Relaxed structures from a DFT study of Y on Ti's site next to interstitial H in TiO2 (I41/amd)

They can include metastable forms and reference structures, such as a clean host or a free molecule. Learned potentials proposed many of the starting structures, and made any amorphous part.

A periodic cell (HO108Ti53Y), relaxed in HSE06:
163
Lattice="-3.7593 7.5187 9.5863 -7.5187 3.7593 -9.5863 -13.1577 -1.8797 4.7931" pbc="T T T"
Ti -9.402 3.744 -7.195
O -11.275 3.717 -6.761
O -7.523 3.78 -6.817
O -13.15 3.736 -5.196
O -9.406 3.78 -5.216
Ti -15.019 3.762 -4.777
Ti -11.267 3.761 -4.783
Ti -7.528 3.757 -4.843
O -7.525 1.875 -4.58
O -7.514 5.715 -4.452
O -18.777 1.861 -4.38
O -15.037 1.872 -4.371
O -11.274 5.639 -4.373
O -11.27 1.875 -4.34
O -3.789 1.874 -4.336
O -7.516 3.905 -2.937
O -18.783 3.748 -2.819
O -15.049 3.756 -2.817
O -11.303 3.761 -2.805
O -11.279 7.518 -2.814
Ti -18.803 1.864 -2.424
Ti -15.075 1.867 -2.413
Ti -11.362 1.873 -2.384
Ti -3.691 1.872 -2.382
Ti -15.04 5.64 -2.398
Ti -11.283 5.638 -2.392
Ti -7.521 5.69 -2.435
Y -7.524 1.866 -2.349
O -16.935 1.858 -1.985
O -16.913 5.633 -1.99
O -13.163 5.64 -1.977
O -9.404 5.669 -1.977
O -13.216 1.879 -1.939
O -9.592 1.849 -1.802
O -5.458 1.843 -1.798
O -18.804 1.895 -0.437
O -15.107 1.868 -0.409
O -15.048 5.646 -0.428
O -11.288 5.625 -0.415
O -7.52 5.559 -0.429
O -18.783 5.679 -0.439
O -11.272 9.376 -0.417
O -11.427 1.871 -0.295
O -3.628 1.883 -0.295
O -7.519 2.103 -0.083
Ti -16.971 1.883 0.018
Ti -20.665 5.646 -0.031
Ti -16.925 5.645 -0.005
Ti -13.173 5.638 -0.002
Ti -9.405 5.637 -0.007
Ti -5.641 5.643 0.003
Ti -13.155 9.394 -0.001
Ti -9.393 9.39 -0.007
Ti -13.294 1.883 0.062
Ti -9.659 1.863 0.101
Ti -5.394 1.864 0.107
H -7.524 3.042 0.147
O -13.222 -0.013 0.449
O -9.374 0.021 0.431
O -5.652 0.015 0.435
O -1.832 -0.01 0.435
O -16.944 3.764 0.422
O -13.231 3.763 0.43
O -9.45 3.759 0.441
O -16.913 7.531 0.41
O -13.177 7.516 0.407
O -9.375 7.503 0.404
O -5.592 3.764 0.455
O -16.911 1.885 1.989
O -13.199 1.88 2.007
O -1.872 1.884 2.008
O -13.184 5.64 1.971
O -9.366 5.636 1.979
O -5.656 5.647 1.99
O -20.673 5.677 1.954
O -16.918 5.65 1.966
O -16.933 9.4 1.971
O -13.157 9.386 1.979
O -9.415 9.382 1.968
O -9.486 1.881 2.053
O -5.534 1.878 2.06
Ti -13.135 -0.022 2.4
Ti -9.376 -0.003 2.412
Ti -5.636 -0.009 2.419
Ti -16.926 3.77 2.397
Ti -13.18 3.769 2.404
Ti -9.403 3.77 2.424
Ti -5.622 3.775 2.431
Ti -20.673 7.539 2.388
Ti -16.919 7.524 2.393
Ti -13.168 7.512 2.387
Ti -9.394 7.508 2.388
O -11.265 -0.021 2.814
O -7.505 0.033 2.822
O -7.51 3.73 2.801
O -18.799 3.802 2.821
O -15.056 3.787 2.822
O -11.296 3.78 2.797
O -3.75 3.788 2.83
O -22.552 7.525 2.813
O -18.796 7.526 2.816
O -15.052 7.533 2.813
O -11.282 7.472 2.758
O -7.515 7.537 2.819
O -14.998 -0.011 2.861
O -13.106 -0.014 4.393
O -9.373 -0.025 4.379
O -16.922 3.746 4.38
O -13.176 3.728 4.366
O -9.389 3.738 4.367
O -5.636 3.777 4.389
O -20.672 7.513 4.37
O -16.92 7.513 4.372
O -13.173 7.494 4.352
O -9.395 7.49 4.352
Ti -11.284 7.507 4.729
Ti -11.236 0 4.796
Ti -15.046 3.763 4.799
Ti -11.293 3.755 4.756
Ti -7.518 3.755 4.793
Ti -3.744 3.766 4.802
Ti -18.8 7.51 4.788
Ti -15.045 7.511 4.791
Ti -7.526 7.51 4.796
Ti -14.922 0.006 4.859
O -11.284 5.563 5.123
O -11.253 1.848 5.198
O -14.989 1.891 5.233
O -7.503 1.876 5.209
O -18.806 5.63 5.211
O -15.032 5.641 5.214
O -7.532 5.635 5.21
O -3.759 5.643 5.22
O -11.278 7.36 6.638
O -11.28 3.727 6.739
O -15.06 3.772 6.775
O -7.513 3.755 6.763
O -18.8 7.511 6.765
O -15.089 7.513 6.774
O -7.483 7.507 6.776
Ti -15.033 1.901 7.199
Ti -11.267 1.864 7.17
Ti -18.802 5.636 7.199
Ti -15.044 5.646 7.201
Ti -11.276 5.583 7.15
Ti -7.517 5.636 7.193
Ti -3.757 5.632 7.199
O -13.153 1.895 7.591
O -16.927 5.629 7.625
O -13.167 5.618 7.605
O -9.392 5.609 7.602
O -5.636 5.624 7.616
O -11.274 5.663 9.14
O -15.037 1.921 9.169
O -18.808 5.632 9.174
O -15.042 5.681 9.175
O -7.52 5.67 9.169
Ti -16.926 5.634 9.592
Ti -13.152 5.636 9.573
Ti -9.406 5.635 9.577
O -13.152 3.801 9.997
O -16.911 5.628 11.579
O -13.141 5.653 11.565

A periodic cell (HO108Ti53Y), relaxed in DD-r2SCAN (16.6% exact exchange):
163
Lattice="-3.7584 7.5168 9.5413 -7.5168 3.7584 -9.5413 -13.1544 -1.8792 4.7706" pbc="T T T"
Ti -9.398 3.745 -7.163
O -7.52 3.782 -6.794
O -11.27 3.715 -6.738
O -13.144 3.735 -5.167
O -9.402 3.781 -5.187
Ti -15.012 3.762 -4.756
Ti -11.262 3.76 -4.762
Ti -7.524 3.757 -4.822
O -7.521 1.875 -4.568
O -18.771 1.861 -4.368
O -15.031 1.872 -4.36
O -11.27 5.638 -4.361
O -7.509 5.712 -4.437
O -11.265 1.876 -4.329
O -3.785 1.875 -4.325
O -7.513 3.904 -2.917
O -18.775 3.747 -2.801
O -15.044 3.756 -2.797
O -11.298 3.76 -2.787
O -11.274 7.517 -2.795
Ti -18.799 1.864 -2.414
Ti -15.07 1.867 -2.403
Ti -11.358 1.874 -2.374
Ti -3.686 1.872 -2.372
Ti -15.034 5.64 -2.388
Ti -11.279 5.637 -2.382
Ti -7.516 5.688 -2.425
Y -7.52 1.864 -2.336
O -16.93 1.856 -1.984
O -16.907 5.634 -1.989
O -13.157 5.64 -1.976
O -9.399 5.669 -1.976
O -13.212 1.881 -1.937
O -5.455 1.847 -1.797
O -9.587 1.852 -1.801
O -18.799 1.895 -0.431
O -15.102 1.87 -0.403
O -15.042 5.644 -0.42
O -11.283 5.627 -0.408
O -7.516 5.553 -0.422
O -18.777 5.679 -0.432
O -11.267 9.373 -0.41
O -11.42 1.867 -0.291
O -3.625 1.879 -0.291
O -7.515 2.107 -0.071
Ti -16.965 1.883 0.016
Ti -20.657 5.647 -0.032
Ti -16.918 5.644 -0.007
Ti -13.167 5.637 -0.004
Ti -9.4 5.636 -0.008
Ti -13.149 9.393 -0.002
Ti -13.288 1.882 0.058
Ti -9.651 1.865 0.1
Ti -5.392 1.866 0.106
H -7.52 3.045 0.155
O -13.218 -0.011 0.437
O -9.36 0.023 0.42
O -5.656 0.017 0.424
O -1.827 -0.009 0.424
O -16.938 3.764 0.411
O -13.223 3.762 0.419
O -9.45 3.759 0.432
O -5.583 3.764 0.446
O -16.904 7.53 0.4
O -13.174 7.515 0.396
O -9.368 7.501 0.394
O -16.903 1.885 1.985
O -13.192 1.88 2.003
O -9.484 1.882 2.049
O -1.871 1.885 2.004
O -16.911 5.65 1.962
O -13.181 5.639 1.967
O -9.358 5.635 1.975
O -5.656 5.646 1.986
O -20.666 5.676 1.95
O -16.928 9.399 1.966
O -13.148 9.385 1.975
O -9.413 9.381 1.964
O -5.527 1.879 2.057
Ti -13.127 -0.019 2.387
Ti -9.369 -0.002 2.399
Ti -5.632 -0.008 2.406
Ti -16.919 3.77 2.384
Ti -13.174 3.769 2.39
Ti -9.398 3.771 2.412
Ti -5.618 3.776 2.42
Ti -20.666 7.538 2.374
Ti -16.913 7.523 2.379
Ti -13.162 7.512 2.373
Ti -9.389 7.507 2.375
O -11.277 7.467 2.735
O -14.991 -0.009 2.84
O -11.259 -0.022 2.791
O -7.5 0.037 2.801
O -7.506 3.726 2.779
O -18.792 3.802 2.8
O -15.05 3.786 2.8
O -11.291 3.782 2.775
O -3.746 3.791 2.809
O -22.544 7.525 2.791
O -18.789 7.523 2.794
O -15.045 7.535 2.791
O -7.511 7.54 2.797
O -13.167 7.492 4.336
O -9.391 7.488 4.337
O -13.1 -0.012 4.377
O -9.368 -0.025 4.363
O -16.916 3.748 4.364
O -13.17 3.727 4.351
O -9.384 3.739 4.352
O -5.632 3.779 4.375
O -20.665 7.513 4.354
O -16.913 7.511 4.356
Ti -11.289 3.752 4.733
Ti -11.279 7.504 4.704
Ti -14.917 0.007 4.832
Ti -11.23 -0.001 4.771
Ti -18.793 3.763 4.772
Ti -15.04 3.763 4.775
Ti -7.513 3.755 4.77
Ti -3.74 3.765 4.778
Ti -22.542 7.508 4.761
Ti -18.793 7.509 4.764
Ti -15.038 7.511 4.767
Ti -7.522 7.51 4.772
O -11.279 5.563 5.091
O -11.248 1.848 5.164
O -14.986 1.89 5.199
O -7.499 1.876 5.177
O -18.801 5.63 5.178
O -15.025 5.641 5.182
O -7.528 5.635 5.177
O -3.754 5.643 5.187
O -11.272 7.358 6.611
O -11.275 3.726 6.712
O -15.052 3.771 6.749
O -7.509 3.755 6.737
O -18.791 7.51 6.738
O -15.084 7.513 6.747
O -7.478 7.507 6.749
Ti -11.262 1.864 7.135
Ti -11.271 5.581 7.114
Ti -15.027 1.9 7.164
Ti -18.795 5.636 7.164
Ti -15.038 5.645 7.165
Ti -7.513 5.636 7.157
Ti -3.754 5.632 7.163
O -13.147 1.894 7.547
O -16.92 5.627 7.58
O -13.161 5.617 7.56
O -9.387 5.608 7.558
O -5.632 5.624 7.572
O -15.03 1.919 9.132
O -18.8 5.63 9.136
O -15.035 5.684 9.137
O -11.269 5.657 9.102
O -7.516 5.673 9.132
Ti -16.919 5.634 9.546
Ti -13.146 5.637 9.526
Ti -9.402 5.636 9.531
O -13.149 3.8 9.941
O -16.906 5.628 11.529
O -13.134 5.653 11.514

A periodic cell (HO108Ti53Y), relaxed in r2SCAN:
163
Lattice="-3.7774 7.5549 9.5809 -7.5549 3.7774 -9.5809 -13.221 -1.8887 4.7904" pbc="T T T"
Ti -9.445 3.764 -7.194
O -11.327 3.733 -6.77
O -7.557 3.803 -6.825
O -13.211 3.753 -5.185
O -9.449 3.8 -5.205
Ti -15.088 3.781 -4.775
Ti -11.319 3.78 -4.783
Ti -7.563 3.776 -4.841
O -7.559 1.884 -4.588
O -7.546 5.74 -4.459
O -18.866 1.87 -4.39
O -15.107 1.881 -4.382
O -11.321 1.885 -4.351
O -11.327 5.667 -4.384
O -3.803 1.884 -4.347
O -7.55 3.921 -2.925
O -18.87 3.767 -2.809
O -15.121 3.775 -2.806
O -11.356 3.779 -2.795
O -11.332 7.555 -2.804
Ti -18.893 1.873 -2.425
Ti -15.145 1.877 -2.414
Ti -11.415 1.883 -2.385
Ti -3.705 1.881 -2.383
Ti -15.109 5.668 -2.398
Ti -11.335 5.665 -2.392
Ti -7.554 5.717 -2.434
Y -7.558 1.874 -2.345
O -17.015 1.866 -1.995
O -16.992 5.663 -2.001
O -13.224 5.669 -1.988
O -9.446 5.698 -1.987
O -13.278 1.892 -1.947
O -9.634 1.862 -1.812
O -5.484 1.855 -1.808
O -18.894 1.904 -0.429
O -15.178 1.879 -0.402
O -7.554 5.58 -0.419
O -18.871 5.708 -0.43
O -15.118 5.672 -0.419
O -11.34 5.656 -0.406
O -11.325 9.419 -0.408
O -11.478 1.874 -0.288
O -3.644 1.888 -0.288
O -7.553 2.12 -0.072
Ti -17.052 1.893 0.016
Ti -20.762 5.675 -0.033
Ti -17.004 5.673 -0.007
Ti -13.233 5.666 -0.003
Ti -9.448 5.664 -0.007
Ti -5.668 5.67 0.002
Ti -13.217 9.441 -0.002
Ti -13.357 1.893 0.059
Ti -9.701 1.874 0.1
Ti -5.42 1.875 0.107
H -7.558 3.063 0.153
O -13.285 -0.012 0.436
O -9.402 0.023 0.418
O -5.689 0.017 0.422
O -1.836 -0.009 0.422
O -17.024 3.783 0.41
O -13.288 3.781 0.417
O -9.499 3.778 0.43
O -5.61 3.783 0.445
O -9.414 7.539 0.393
O -16.988 7.567 0.398
O -13.242 7.553 0.395
O -16.99 1.894 1.997
O -13.26 1.89 2.015
O -1.882 1.895 2.017
O -20.771 5.704 1.961
O -16.997 5.678 1.974
O -13.248 5.668 1.979
O -9.405 5.664 1.987
O -5.686 5.675 1.998
O -17.014 9.446 1.977
O -13.213 9.433 1.987
O -9.463 9.429 1.977
O -9.532 1.891 2.061
O -5.555 1.888 2.07
Ti -13.194 -0.02 2.396
Ti -9.416 -0.002 2.408
Ti -5.661 -0.008 2.415
Ti -17.005 3.788 2.395
Ti -13.24 3.788 2.401
Ti -9.445 3.789 2.422
Ti -5.646 3.794 2.43
Ti -13.228 7.549 2.384
Ti -9.436 7.545 2.385
Ti -20.771 7.576 2.384
Ti -16.998 7.561 2.389
O -11.334 7.504 2.743
O -11.316 -0.022 2.799
O -7.538 0.038 2.809
O -7.544 3.743 2.786
O -18.888 3.823 2.809
O -15.127 3.806 2.809
O -11.348 3.802 2.783
O -3.765 3.811 2.817
O -22.659 7.563 2.8
O -18.885 7.562 2.802
O -15.121 7.574 2.8
O -7.549 7.58 2.806
O -15.067 -0.009 2.85
O -13.166 -0.013 4.399
O -9.415 -0.027 4.384
O -13.236 3.746 4.372
O -17.001 3.766 4.386
O -9.432 3.757 4.374
O -5.661 3.798 4.396
O -16.999 7.548 4.377
O -13.233 7.529 4.357
O -9.438 7.526 4.359
O -20.769 7.55 4.376
Ti -11.336 7.542 4.725
Ti -11.285 0 4.791
Ti -15.118 3.783 4.795
Ti -11.347 3.772 4.751
Ti -7.552 3.775 4.789
Ti -3.759 3.785 4.798
Ti -22.657 7.546 4.781
Ti -18.889 7.546 4.784
Ti -15.115 7.549 4.786
Ti -7.56 7.549 4.791
Ti -14.991 0.008 4.854
O -11.335 5.593 5.109
O -15.061 1.9 5.217
O -11.303 1.858 5.181
O -7.536 1.886 5.195
O -18.896 5.658 5.197
O -15.1 5.67 5.2
O -7.566 5.664 5.195
O -3.772 5.672 5.205
O -11.331 7.397 6.643
O -11.333 3.745 6.741
O -15.129 3.791 6.78
O -7.547 3.774 6.768
O -18.885 7.549 6.769
O -7.515 7.545 6.78
O -15.162 7.551 6.778
Ti -11.327 5.609 7.145
Ti -15.102 1.909 7.193
Ti -11.319 1.873 7.164
Ti -18.889 5.664 7.194
Ti -15.113 5.674 7.195
Ti -7.55 5.665 7.187
Ti -3.773 5.66 7.193
O -13.213 1.905 7.574
O -13.227 5.646 7.588
O -9.435 5.638 7.586
O -17.005 5.655 7.609
O -5.661 5.652 7.6
O -11.326 5.682 9.143
O -15.106 1.928 9.173
O -18.895 5.658 9.177
O -15.111 5.714 9.179
O -7.555 5.702 9.173
Ti -17.005 5.663 9.585
Ti -13.213 5.665 9.566
Ti -9.45 5.664 9.571
O -13.216 3.818 9.979
O -16.993 5.656 11.581
O -13.202 5.681 11.565
